Relaxed structures from a DFT study of the reaction O-H* + Hf(NEt2)4 → O-Hf(NEt2)3* + HNEt2 (first ligand exchange) on α-cristobalite SiO2(101) with 4.9 single silanols per nm²

They can include metastable forms and reference structures, such as a clean host or a free molecule. Learned potentials proposed many of the starting structures, and made any amorphous part.

A slab (H16O64Si32), relaxed in r2SCAN+rVV10 with the first 40 atoms held:
112
Lattice="12.8567 0 0 -2.0524 12.6918 0 0 0 30" pbc="T T F"
H 7.08 2.814 6
H 3.353 5.987 6
H -0.375 9.16 6
H 8.755 12.333 6
H 1.73 0.184 6.474
H 10.859 3.357 6.474
H 7.132 6.53 6.474
H 3.405 9.703 6.474
O 5.86 1.102 7.332
O 2.133 4.275 7.332
O 11.262 7.448 7.332
O 7.535 10.621 7.332
Si 6.589 2.542 7.355
Si 2.862 5.715 7.355
Si -0.866 8.888 7.355
Si 8.264 12.061 7.355
Si 2.254 0.295 7.843
O 9.267 0.518 7.774
Si 11.383 3.467 7.843
O 5.539 3.691 7.774
Si 7.656 6.64 7.843
O 1.812 6.864 7.774
Si 3.929 9.813 7.843
O 10.941 10.037 7.774
O 0 2.816 7.898
O 9.129 5.989 7.898
O 5.402 9.162 7.898
O 1.675 12.335 7.898
Si 5.232 0.017 8.345
O 2.383 1.84 8.29
Si 1.505 3.19 8.345
O 11.512 5.013 8.29
Si 10.634 6.363 8.345
O 7.785 8.186 8.29
Si 6.907 9.536 8.345
O 4.058 11.358 8.29
O 7.806 2.577 8.414
O 4.078 5.75 8.414
O 0.351 8.923 8.414
O 9.481 12.096 8.414
Si 9.105 1.719 8.854
O 10.407 2.675 8.863
Si 5.378 4.892 8.854
O 6.68 5.848 8.863
Si 1.651 8.065 8.854
O 2.952 9.021 8.863
Si 10.78 11.238 8.853
O -0.775 12.194 8.863
O 5.248 0.658 9.824
O 1.52 3.831 9.824
O 10.65 7.005 9.824
O 6.923 10.178 9.823
O 8.916 1.149 10.354
O 5.187 4.321 10.354
O 1.462 7.494 10.354
O 10.588 10.666 10.353
O 0.043 2.188 11.244
O 9.172 5.361 11.241
O 5.445 8.534 11.241
O 1.715 11.708 11.242
Si 4.564 0.427 11.262
Si 0.837 3.601 11.262
Si 9.966 6.773 11.261
Si 6.239 9.947 11.26
O 3.556 1.647 11.585
O -0.173 4.818 11.586
O 8.956 7.991 11.584
O 5.229 11.164 11.583
Si 9.372 1.369 11.894
Si 5.645 4.542 11.893
Si 1.918 7.716 11.894
Si 11.046 10.887 11.892
O 10.842 0.765 12.16
O 7.115 3.937 12.157
O 3.388 7.112 12.161
O -0.34 10.282 12.156
O 9.487 2.938 12.259
O 5.761 6.111 12.257
O 2.033 9.284 12.259
O -1.695 12.455 12.258
O 5.719 0.444 12.395
Si 12.391 1.145 12.385
O 1.993 3.62 12.393
Si 8.663 4.319 12.383
O 11.122 6.792 12.394
Si 4.937 7.492 12.383
O 7.395 9.966 12.393
Si 1.207 10.664 12.383
Si 3.319 2.759 12.741
Si -0.409 5.932 12.741
Si 8.719 9.103 12.74
Si 4.993 12.276 12.741
O 8.311 0.588 12.833
O 4.585 3.761 12.835
O 0.857 6.934 12.834
O 9.986 10.104 12.834
O -0.225 1.826 13.845
O 8.901 5.004 13.842
O 5.179 8.177 13.843
O 1.442 11.348 13.844
H 0.682 1.782 14.179
O 2.968 2.027 14.152
H 9.805 4.956 14.181
O -0.758 5.202 14.154
H 6.087 8.133 14.175
O 8.367 8.37 14.151
H 2.345 11.297 14.185
O 4.648 11.542 14.152
H 3.359 1.162 14.32
H -0.363 4.34 14.325
H 8.756 7.505 14.318
H 5.035 10.674 14.314

A slab (C16H56HfN4O64Si32), relaxed in r2SCAN+rVV10 with the first 40 atoms held:
173
Lattice="12.8567 0 0 -2.0524 12.6918 0 0 0 30" pbc="T T F"
H 7.08 2.814 6
H 3.353 5.987 6
H -0.375 9.16 6
H 8.755 12.333 6
H 1.73 0.184 6.474
H 10.859 3.357 6.474
H 7.132 6.53 6.474
H 3.405 9.703 6.474
O 5.86 1.102 7.332
O 2.133 4.275 7.332
O 11.262 7.448 7.332
O 7.535 10.621 7.332
Si 6.589 2.542 7.355
Si 2.862 5.715 7.355
Si -0.866 8.888 7.355
Si 8.264 12.061 7.355
Si 2.254 0.295 7.843
O 9.267 0.518 7.774
Si 11.383 3.467 7.843
O 5.539 3.691 7.774
Si 7.656 6.64 7.843
O 1.812 6.864 7.774
Si 3.929 9.813 7.843
O 10.941 10.037 7.774
O 0 2.816 7.898
O 9.129 5.989 7.898
O 5.402 9.162 7.898
O 1.675 12.335 7.898
Si 5.232 0.017 8.345
O 2.383 1.84 8.29
Si 1.505 3.19 8.345
O 11.512 5.013 8.29
Si 10.634 6.363 8.345
O 7.785 8.186 8.29
Si 6.907 9.536 8.345
O 4.058 11.358 8.29
O 7.806 2.577 8.414
O 4.078 5.75 8.414
O 0.351 8.923 8.414
O 9.481 12.096 8.414
Si 9.106 1.721 8.85
O 10.406 2.678 8.864
Si 5.376 4.891 8.859
O 6.681 5.844 8.865
Si 1.651 8.073 8.867
O 2.963 9.012 8.859
Si 10.776 11.236 8.852
O -0.779 12.192 8.863
O 5.305 0.651 9.817
O 1.509 3.814 9.834
O 10.668 6.988 9.827
O 6.92 10.167 9.829
O 10.524 10.656 10.336
O 8.926 1.152 10.355
O 5.172 4.339 10.368
O 1.459 7.593 10.402
O 1.719 11.654 11.125
Si 4.548 0.369 11.212
O 9.131 5.356 11.218
Si 9.953 6.755 11.244
O 5.469 8.474 11.237
O -0.024 2.206 11.261
Si 0.831 3.585 11.276
Si 6.243 9.899 11.259
O 3.55 1.617 11.454
O 8.947 7.983 11.532
O -0.13 4.842 11.609
O 5.207 11.094 11.601
Si 9.35 1.38 11.899
Si 5.571 4.512 11.929
Si 11.026 10.869 11.864
Si 1.86 7.853 11.959
O -0.364 10.267 12.056
O 10.805 0.785 12.233
O 7.066 3.963 12.207
O 3.327 7.228 12.244
O -1.745 12.442 12.222
O 9.431 2.948 12.277
O 5.696 0.392 12.372
Si 12.371 1.136 12.398
O 1.98 3.528 12.412
Si 8.619 4.338 12.376
O 5.628 6.071 12.359
O 11.078 6.753 12.405
Si 4.894 7.505 12.414
O 1.965 9.391 12.421
O 7.39 9.928 12.4
Si 1.134 10.816 12.431
Si 3.293 2.614 12.703
Si 8.727 9.068 12.715
Si 4.974 12.254 12.699
O 8.273 0.578 12.81
O 4.542 3.654 12.839
Si -0.412 5.954 12.752
O 9.975 10.084 12.831
O 0.8 7.012 12.863
O 1.265 11.722 13.713
O 8.885 5.054 13.826
O 5.2 8.256 13.844
H 3.12 0.709 13.888
O -0.191 1.777 13.87
O 2.997 1.706 14.011
H 9.803 5.024 14.134
H 8.688 7.339 14.148
H 6.121 8.219 14.142
O 8.406 8.263 14.1
H 4.941 10.51 14.088
H 0.734 1.708 14.154
O -0.744 5.208 14.168
O 4.782 11.467 14.152
H 6.076 2.084 14.323
H -0.355 4.338 14.307
H 8.264 2.694 14.838
H 3.295 9.496 14.773
H 7.087 11.846 14.898
H 2.246 11.448 15.093
H 7.687 10.228 15.181
H 9.214 1.298 15.303
C 5.985 1.871 15.396
H 1.674 9.258 15.366
H 5.151 1.143 15.462
H 9.411 12.009 15.504
C 8.433 1.981 15.653
H 4.604 3.491 15.721
C 2.675 9.593 15.661
C 7.434 11.169 15.682
N 7.205 1.234 15.884
H 6.294 3.935 15.974
N 2.588 11.044 16.003
H 2.917 0.513 16.134
C 5.558 3.142 16.121
C 8.701 11.756 16.296
H 3.285 7.683 16.394
H 0.571 10.751 16.487
Hf 4.656 12.081 16.478
H 9.882 3.255 16.624
N 6.338 10.956 16.634
H 6.419 8.199 16.736
C 3.222 8.708 16.762
H 8.097 8.738 16.768
C 8.958 2.727 16.875
C 1.435 11.271 16.918
H 8.476 12.666 16.857
H 9.194 11.053 16.97
C 3.152 0.047 17.091
H 4.232 9.008 17.05
H 5.444 2.968 17.193
H 8.236 3.457 17.244
C 7.173 8.704 17.346
H 3.974 0.591 17.562
H 2.275 0.146 17.734
H 9.179 2.03 17.687
H 2.588 8.705 17.65
C 6.702 10.097 17.755
H 1.651 10.81 17.882
H 7.355 8.094 18.234
H 6.867 1.714 18.418
H 5.832 9.998 18.407
H 7.48 10.572 18.371
N 4.258 12.414 18.46
H 3.598 10.463 18.765
C 6.623 0.963 19.167
C 3.856 11.341 19.365
H 8.67 0.436 19.628
H 5.74 1.335 19.707
H 1.838 12.08 19.728
H 4.702 11.023 19.994
C 7.793 0.841 20.14
C 2.681 11.67 20.286
H 8.052 1.822 20.543
H 2.349 10.766 20.801
H 7.565 0.188 20.984
H 2.961 12.397 21.05

A slab (C16H56HfN4O64Si32), relaxed in r2SCAN+rVV10 with the first 40 atoms held:
173
Lattice="12.8567 0 0 -2.0524 12.6918 0 0 0 30" pbc="T T F"
H 7.08 2.814 6
H 3.353 5.987 6
H -0.375 9.16 6
H 8.755 12.333 6
H 1.73 0.184 6.474
H 10.859 3.357 6.474
H 7.132 6.53 6.474
H 3.405 9.703 6.474
O 5.86 1.102 7.332
O 2.133 4.275 7.332
O 11.262 7.448 7.332
O 7.535 10.621 7.332
Si 6.589 2.542 7.355
Si 2.862 5.715 7.355
Si -0.866 8.888 7.355
Si 8.264 12.061 7.355
Si 2.254 0.295 7.843
O 9.267 0.518 7.774
Si 11.383 3.467 7.843
O 5.539 3.691 7.774
Si 7.656 6.64 7.843
O 1.812 6.864 7.774
Si 3.929 9.813 7.843
O 10.941 10.037 7.774
O 0 2.816 7.898
O 9.129 5.989 7.898
O 5.402 9.162 7.898
O 1.675 12.335 7.898
Si 5.232 0.017 8.345
O 2.383 1.84 8.29
Si 1.505 3.19 8.345
O 11.512 5.013 8.29
Si 10.634 6.363 8.345
O 7.785 8.186 8.29
Si 6.907 9.536 8.345
O 4.058 11.358 8.29
O 7.806 2.577 8.414
O 4.078 5.75 8.414
O 0.351 8.923 8.414
O 9.481 12.096 8.414
Si 5.377 4.892 8.85
Si 9.107 1.721 8.851
O 10.409 2.676 8.863
O 6.679 5.848 8.863
Si 1.646 8.064 8.852
O 2.953 9.015 8.865
Si 10.781 11.238 8.854
O -0.774 12.195 8.864
O 5.26 0.644 9.83
O 1.529 3.827 9.825
O 10.683 7.024 9.811
O 6.894 10.153 9.842
O 5.186 4.3 10.34
O 1.408 7.487 10.341
O 8.932 1.164 10.358
O 10.596 10.676 10.358
O 0.086 2.146 11.239
O 9.187 5.355 11.156
Si 9.987 6.763 11.233
O 1.768 11.651 11.244
Si 4.596 0.383 11.273
Si 0.863 3.568 11.264
O 5.437 8.541 11.322
Si 6.251 9.941 11.31
O 3.564 1.586 11.598
O -0.169 4.762 11.602
O 8.974 7.971 11.563
O 5.287 11.181 11.679
Si 9.4 1.403 11.89
Si 5.658 4.522 11.873
Si 1.905 7.662 11.872
Si 11.071 10.871 11.895
O 3.367 7.012 12.042
O 7.142 3.932 12.118
O -0.313 10.265 12.138
O 10.86 0.775 12.169
O 9.538 2.974 12.249
O 5.765 6.088 12.238
Si 8.685 4.341 12.322
O 2.045 9.22 12.273
O -1.683 12.432 12.299
O 5.737 0.411 12.414
Si 12.414 1.129 12.392
O 2.024 3.585 12.39
O 11.13 6.752 12.377
Si 4.885 7.438 12.381
O 7.435 9.917 12.416
Si 1.241 10.614 12.381
Si 3.346 2.718 12.736
Si -0.41 5.887 12.743
Si 8.767 9.061 12.744
O 8.333 0.669 12.849
O 4.617 3.716 12.816
O 0.86 6.882 12.835
O 10.02 10.08 12.835
Si 5.044 12.314 12.823
O -0.212 1.832 13.849
O 8.924 5.097 13.753
O 1.464 11.297 13.845
O 4.935 8.009 13.893
H 9.826 5.038 14.101
H 0.695 1.795 14.185
O 3.002 2.005 14.162
O -0.78 5.16 14.156
H 8.682 7.345 14.174
O 8.525 8.298 14.159
H 2.349 11.217 14.226
H 3.387 1.136 14.327
H -0.451 4.264 14.292
H 5.78 8.288 14.257
O 4.767 11.661 14.267
H 6.626 2.958 14.566
H 7.666 10.911 14.803
H 7.638 12.658 14.902
H 5.423 11.644 15.018
H 5.637 1.77 15.402
H 10.036 2.315 15.436
H 9.875 11.831 15.42
C 7.728 11.753 15.506
C 6.284 2.641 15.562
H 4.598 4.004 15.586
H 8.268 4.03 15.745
H 6.958 8.984 15.895
H 5.22 9.332 16.068
C 5.471 3.765 16.197
C 9.095 11.731 16.178
H 6.067 4.675 16.298
N 7.431 2.219 16.361
C 9.856 2.763 16.417
H 3.663 10.804 16.399
N 6.583 11.732 16.419
C 8.428 3.278 16.523
H 2.032 11.418 16.51
H 10.574 3.576 16.564
C 6.169 9.252 16.601
H 9.279 10.795 16.709
H 3.568 1.574 16.809
H 9.195 12.559 16.884
C 2.946 11.244 17.097
H 10.06 2.008 17.181
H 5.126 3.475 17.193
H 6.084 8.439 17.325
C 6.513 10.559 17.299
Hf 7.477 0.46 17.373
H 2.726 0.161 17.465
H 8.303 3.8 17.484
N 3.496 12.504 17.575
C 3.351 1.018 17.724
H 2.305 9.284 17.751
H 7.448 10.434 17.861
H 5.74 10.751 18.069
C 2.634 10.227 18.192
C 4.642 0.588 18.416
H 2.766 1.663 18.382
H 5.175 1.49 18.744
H 3.519 10.033 18.803
H 1.841 10.577 18.855
H 7.741 12.2 19.089
N 8.31 0.957 19.167
H 4.393 0.045 19.34
H 7.032 2.582 19.312
H 9.41 3.414 19.597
C 9.39 0.226 19.811
C 7.756 2.057 19.948
H 10.227 0.899 20.049
C 8.789 3.074 20.428
H 7.186 1.69 20.815
H 8.286 3.941 20.861
H 6.099 11.481 20.852
C 6.919 12.169 21.073
H 9.444 2.659 21.195
H 7.755 11.595 21.478
H 8.631 0.163 21.851

A slab (C16H56HfN4O64Si32), relaxed in r2SCAN+rVV10 with the first 40 atoms held:
173
Lattice="12.8567 0 0 -2.0524 12.6918 0 0 0 30" pbc="T T F"
H 7.08 2.814 6
H 3.353 5.987 6
H -0.375 9.16 6
H 8.755 12.333 6
H 1.73 0.184 6.474
H 10.859 3.357 6.474
H 7.132 6.53 6.474
H 3.405 9.703 6.474
O 5.86 1.102 7.332
O 2.133 4.275 7.332
O 11.262 7.448 7.332
O 7.535 10.621 7.332
Si 6.589 2.542 7.355
Si 2.862 5.715 7.355
Si -0.866 8.888 7.355
Si 8.264 12.061 7.355
Si 2.254 0.295 7.843
O 9.267 0.518 7.774
Si 11.383 3.467 7.843
O 5.539 3.691 7.774
Si 7.656 6.64 7.843
O 1.812 6.864 7.774
Si 3.929 9.813 7.843
O 10.941 10.037 7.774
O 0 2.816 7.898
O 9.129 5.989 7.898
O 5.402 9.162 7.898
O 1.675 12.335 7.898
Si 5.232 0.017 8.345
O 2.383 1.84 8.29
Si 1.505 3.19 8.345
O 11.512 5.013 8.29
Si 10.634 6.363 8.345
O 7.785 8.186 8.29
Si 6.907 9.536 8.345
O 4.058 11.358 8.29
O 7.806 2.577 8.414
O 4.078 5.75 8.414
O 0.351 8.923 8.414
O 9.481 12.096 8.414
Si 5.378 4.888 8.847
Si 10.777 11.238 8.85
Si 9.106 1.72 8.853
O 10.407 2.678 8.862
O 6.677 5.849 8.864
Si 1.654 8.067 8.856
O 2.953 9.022 8.862
O -0.776 12.192 8.865
O 5.261 0.663 9.815
O 1.515 3.83 9.826
O 10.684 7.011 9.817
O 6.869 10.185 9.832
O 5.198 4.265 10.327
O 10.549 10.662 10.341
O 8.937 1.156 10.357
O 1.499 7.502 10.367
O 9.164 5.373 11.194
Si 9.972 6.777 11.235
O 1.705 11.746 11.244
Si 4.576 0.451 11.255
O 0.045 2.198 11.271
Si 0.842 3.608 11.27
O 5.401 8.585 11.292
Si 6.21 9.993 11.297
O 3.563 1.687 11.526
O 8.962 8 11.527
O -0.158 4.836 11.595
O 5.23 11.202 11.707
Si 9.383 1.392 11.897
Si 5.652 4.522 11.858
Si 1.924 7.757 11.912
Si 11.048 10.872 11.867
O 5.756 6.105 12.131
O -0.34 10.254 12.064
O 10.848 0.779 12.192
O 9.52 2.97 12.24
O 7.127 3.943 12.166
O -1.696 12.439 12.24
Si 8.677 4.337 12.348
O 3.382 7.15 12.26
O 2.029 9.327 12.263
O 5.723 0.506 12.381
Si 12.404 1.134 12.397
O 1.999 3.631 12.403
O 11.105 6.789 12.392
Si 4.953 7.478 12.387
O 7.412 9.96 12.39
Si 1.186 10.705 12.38
Si 3.33 2.76 12.712
Si -0.407 5.957 12.739
Si 8.734 9.092 12.699
O 8.317 0.657 12.848
O 4.591 3.775 12.825
O 0.841 6.98 12.839
O 10.002 10.087 12.832
Si 4.975 12.344 12.856
O 8.935 5.064 13.793
O 1.331 11.44 13.805
O -0.182 1.777 13.873
O 5.345 8.002 13.883
O 2.991 1.989 14.104
H 9.845 5.006 14.121
H 6.294 7.94 14.075
O 8.407 8.289 14.09
H 0.742 1.747 14.162
O -0.749 5.232 14.16
H 8.769 7.396 14.163
H 3.462 1.163 14.285
H -0.335 4.381 14.337
O 4.731 11.761 14.307
H 1.85 11.109 14.598
H 7.328 11.388 14.591
H 2.113 8.949 14.685
H 7.033 1.461 14.774
H 5.618 2.469 14.959
H 3.795 9.225 15.028
H 5.856 9.936 15.046
H 7.765 3.642 15.439
C 6.417 1.964 15.517
C 2.813 9.153 15.508
C 7.379 11.112 15.644
H 8.272 10.494 15.772
H 3.104 7.059 15.856
N 6.168 10.29 15.949
H 0.481 9.831 16.128
N 2.475 10.458 16.107
H 0.427 12.317 16.072
H 10.406 0.249 16.216
C 7.279 3.026 16.197
H 7.097 8.413 16.175
H 8.655 0.335 16.292
Hf 4.195 11.624 16.314
N 5.861 0.951 16.422
C 2.792 7.936 16.427
H 4.268 3.286 16.534
C 7.46 12.371 16.483
H 3.204 1.891 16.644
H 8.057 2.568 16.815
H 6.696 3.693 16.834
H 1.79 7.741 16.812
C 6.463 9.082 16.766
C 1.169 10.411 16.763
H 5.513 8.57 16.928
C 0.571 11.78 17.011
C 3.972 2.452 17.174
H 3.465 8.039 17.279
C 5.157 1.57 17.548
H -0.4 11.682 17.5
H 7.49 12.155 17.551
H 1.235 9.866 17.716
H 1.21 12.381 17.656
H 8.122 9.813 17.956
H 5.857 2.173 18.143
H 3.53 2.87 18.081
C 7.135 9.368 18.089
H 4.819 0.776 18.215
N 4.452 11.515 18.392
H 3.434 9.71 18.463
H 7.513 0.628 18.577
H 7.268 8.432 18.634
H 6.528 10.039 18.69
C 3.885 10.415 19.165
C 5.048 12.55 19.235
H 4.663 9.844 19.7
H 2.032 11.414 19.69
H 7.032 11.755 19.719
H 6.318 0.363 19.82
C 2.816 10.828 20.176
C 6.134 12.117 20.219
H 2.355 9.942 20.618
H 8.473 0.28 20.835
H 5.788 11.332 20.895
H 3.228 11.425 20.99

A slab (C16H56HfN4O64Si32), relaxed in r2SCAN+rVV10 with the first 40 atoms held:
173
Lattice="12.8567 0 0 -2.0524 12.6918 0 0 0 30" pbc="T T F"
H 7.08 2.814 6
H 3.353 5.987 6
H -0.375 9.16 6
H 8.755 12.333 6
H 1.73 0.184 6.474
H 10.859 3.357 6.474
H 7.132 6.53 6.474
H 3.405 9.703 6.474
O 5.86 1.102 7.332
O 2.133 4.275 7.332
O 11.262 7.448 7.332
O 7.535 10.621 7.332
Si 6.589 2.542 7.355
Si 2.862 5.715 7.355
Si -0.866 8.888 7.355
Si 8.264 12.061 7.355
Si 2.254 0.294 7.843
O 9.266 0.518 7.774
Si 11.383 3.467 7.843
O 5.539 3.691 7.774
Si 7.656 6.64 7.843
O 1.812 6.864 7.774
Si 3.929 9.813 7.843
O 10.942 10.037 7.774
O 0 2.816 7.898
O 9.129 5.989 7.898
O 5.402 9.162 7.898
O 1.675 12.335 7.898
Si 5.232 0.017 8.345
O 2.383 1.84 8.29
Si 1.505 3.19 8.345
O 11.512 5.013 8.29
Si 10.634 6.363 8.345
O 7.785 8.186 8.29
Si 6.907 9.536 8.345
O 4.058 11.358 8.29
O 7.806 2.577 8.414
O 4.078 5.75 8.414
O 0.351 8.923 8.414
O 9.48 12.096 8.414
Si 1.645 8.065 8.849
Si 10.783 11.24 8.85
Si 9.104 1.718 8.859
O 10.408 2.672 8.864
Si 5.377 4.894 8.856
O 6.683 5.845 8.864
O 2.954 9.013 8.866
O -0.774 12.197 8.863
O 5.268 0.682 9.808
O 1.538 3.824 9.827
O 10.682 6.991 9.826
O 6.904 10.143 9.845
O 1.385 7.499 10.338
O 8.917 1.158 10.368
O 5.183 4.345 10.365
O 10.61 10.672 10.351
Si 4.611 0.369 11.239
O 0.079 2.145 11.225
O 9.239 5.303 11.231
O 1.829 11.614 11.163
Si 0.874 3.555 11.265
Si 10.018 6.726 11.264
O 5.5 8.46 11.297
Si 6.288 9.874 11.318
O 3.543 1.528 11.597
O -0.143 4.754 11.619
O 8.999 7.927 11.595
O 5.287 11.083 11.705
Si 9.388 1.343 11.909
Si 5.646 4.512 11.908
Si 1.922 7.658 11.854
Si -1.754 10.877 11.88
O 3.381 6.995 11.968
O 10.867 0.742 12.145
O 7.136 3.932 12.126
O -0.273 10.283 12.116
O 9.496 2.905 12.316
O 2.067 9.212 12.282
Si 1.285 10.622 12.332
O -1.656 12.439 12.279
O 5.774 0.407 12.353
Si 12.414 1.12 12.374
O 2.036 3.548 12.394
Si 8.68 4.295 12.377
O 5.713 6.05 12.395
O 11.17 6.739 12.398
Si 4.878 7.444 12.404
O 7.485 9.875 12.406
Si 3.344 2.66 12.739
O 4.631 3.635 12.818
Si -0.369 5.879 12.762
O 0.9 6.877 12.841
Si 8.826 9.043 12.76
O 10.067 10.079 12.822
Si 5.022 12.243 12.805
O 8.356 0.544 12.867
O -0.214 1.824 13.832
O 8.88 5.02 13.832
O 4.939 8.218 13.808
O 1.539 11.375 13.761
H 2.463 11.373 14.065
H 3.307 1.02 14.249
H 0.694 1.781 14.161
O 3.006 1.933 14.16
H 9.787 5.019 14.168
O -0.698 5.155 14.186
H 8.654 7.346 14.175
O 8.721 8.309 14.203
O 4.56 11.651 14.235
H -0.405 4.241 14.283
H 7.475 11.088 14.47
H 4.165 5.167 14.708
H 4.855 7.788 14.71
H 2.867 6.366 14.803
H 0.631 8.832 14.93
H 5.104 11.177 14.911
H 6.225 5.818 15.281
C 3.413 5.605 15.365
H 6.931 7.405 15.439
H 8.977 10.884 15.372
C 7.945 11.232 15.442
H 2.916 9.467 15.466
H 2.708 4.811 15.627
H 7.965 12.301 15.656
C 0.997 8.633 15.939
C 6.365 6.648 15.986
H 1.294 7.584 15.994
H 7.879 0.163 16.226
H 1.8 10.602 16.208
N 5.061 7.229 16.343
H 7.313 9.386 16.313
C 2.16 9.565 16.268
C 7.206 10.462 16.529
C 4.046 6.195 16.619
H 0.165 8.792 16.627
N 5.776 10.784 16.657
H 3.442 12.219 16.701
H 8.122 5.719 16.831
C 5.572 12.177 17.051
H 4.493 5.389 17.217
C 7.189 6.171 17.176
H 3.256 6.633 17.24
Hf 4.802 9.068 17.322
H 7.713 10.642 17.492
C 4.15 12.463 17.495
N 2.82 9.344 17.551
H 6.09 0.829 17.734
H 6.655 5.422 17.764
H 7.434 7.006 17.837
H 6.272 12.424 17.867
H 3.879 11.881 18.379
H 0.724 7.751 18.532
H 1.181 10.239 18.496
C 1.983 9.522 18.724
N 5.472 8.84 19.212
H 4.71 6.908 19.262
C 1.378 8.226 19.262
H 6.23 10.766 19.347
H 2.17 7.516 19.511
H 8.181 9.164 19.469
H 2.585 9.976 19.519
C 5.299 7.57 19.91
H 6.265 7.062 20.044
C 6.191 9.862 19.962
H 0.8 8.417 20.169
C 7.612 9.465 20.351
H 8.125 10.305 20.822
H 5.632 10.14 20.867
H 7.622 8.633 21.057
H 3.66 8.227 21.171
C 4.605 7.688 21.263
H 4.397 6.694 21.665
H 5.225 8.214 21.989

A slab (H16O64Si32), relaxed in r2SCAN+rVV10 with the first 40 atoms held:
112
Lattice="12.8567 0 0 -2.0524 12.6918 0 0 0 30" pbc="T T F"
H 7.08 2.814 6
H 3.353 5.987 6
H -0.375 9.16 6
H 8.755 12.333 6
H 1.73 0.184 6.474
H 10.859 3.357 6.474
H 7.132 6.53 6.474
H 3.405 9.703 6.474
O 5.86 1.102 7.332
O 2.133 4.275 7.332
O 11.262 7.448 7.332
O 7.535 10.621 7.332
Si 6.589 2.542 7.355
Si 2.862 5.715 7.355
Si -0.866 8.888 7.355
Si 8.264 12.061 7.355
Si 2.254 0.294 7.843
O 9.266 0.518 7.774
Si 11.383 3.467 7.843
O 5.539 3.691 7.774
Si 7.656 6.64 7.843
O 1.812 6.864 7.774
Si 3.929 9.813 7.843
O 10.942 10.037 7.774
O 0 2.816 7.898
O 9.129 5.989 7.898
O 5.402 9.162 7.898
O 1.675 12.335 7.898
Si 5.232 0.017 8.345
O 2.383 1.84 8.29
Si 1.505 3.19 8.345
O 11.512 5.013 8.29
Si 10.634 6.363 8.345
O 7.785 8.186 8.29
Si 6.907 9.536 8.345
O 4.058 11.358 8.29
O 7.806 2.577 8.414
O 4.078 5.75 8.414
O 0.351 8.923 8.414
O 9.48 12.096 8.414
Si 1.646 8.065 8.849
Si 9.106 1.72 8.855
O 10.408 2.674 8.864
Si 5.377 4.893 8.855
O 6.68 5.847 8.865
O 2.954 9.014 8.866
Si 10.782 11.239 8.852
O -0.774 12.196 8.863
O 5.262 0.654 9.825
O 1.54 3.837 9.82
O 10.654 7.006 9.823
O 6.93 10.141 9.842
O 1.402 7.49 10.338
O 8.919 1.157 10.358
O 5.177 4.336 10.36
O 10.604 10.673 10.353
O 0.077 2.16 11.208
O 9.193 5.346 11.234
O 1.796 11.643 11.236
Si 4.602 0.385 11.267
Si 0.862 3.575 11.254
Si 9.987 6.76 11.266
O 5.466 8.515 11.306
Si 6.289 9.914 11.303
O 3.563 1.574 11.606
O -0.161 4.774 11.591
O 8.979 7.97 11.612
O 5.288 11.14 11.625
Si 9.398 1.371 11.893
Si 5.645 4.516 11.9
Si 1.907 7.661 11.864
Si 11.084 10.889 11.886
O 3.375 7.01 12.015
O 10.871 0.762 12.134
O 7.125 3.922 12.124
O -0.301 10.275 12.129
O 9.507 2.937 12.273
O 5.736 6.071 12.338
O 2.055 9.217 12.274
O -1.652 12.456 12.263
O 5.761 0.421 12.395
Si 12.419 1.137 12.363
O 2.02 3.579 12.384
Si 8.668 4.312 12.373
O 11.152 6.759 12.387
Si 4.888 7.445 12.37
O 7.445 9.915 12.43
Si 1.252 10.615 12.375
Si 3.332 2.704 12.744
Si -0.396 5.885 12.748
O 8.351 0.586 12.845
O 4.607 3.697 12.835
O 0.88 6.877 12.839
Si 8.793 9.081 12.786
O 10.028 10.124 12.831
Si 5.04 12.268 12.761
O -0.211 1.851 13.814
O 8.853 5.013 13.833
O 5.018 8.182 13.82
O 1.486 11.306 13.834
H 0.689 1.794 14.165
O 2.977 1.989 14.164
H 9.754 5.026 14.184
O -0.739 5.146 14.157
H 8.526 7.42 14.248
O 8.666 8.372 14.231
H 2.392 11.267 14.171
O 4.69 11.561 14.186
H 3.337 1.109 14.32
H -0.44 4.234 14.261
H 5.159 10.748 14.4
H 4.92 7.646 14.609
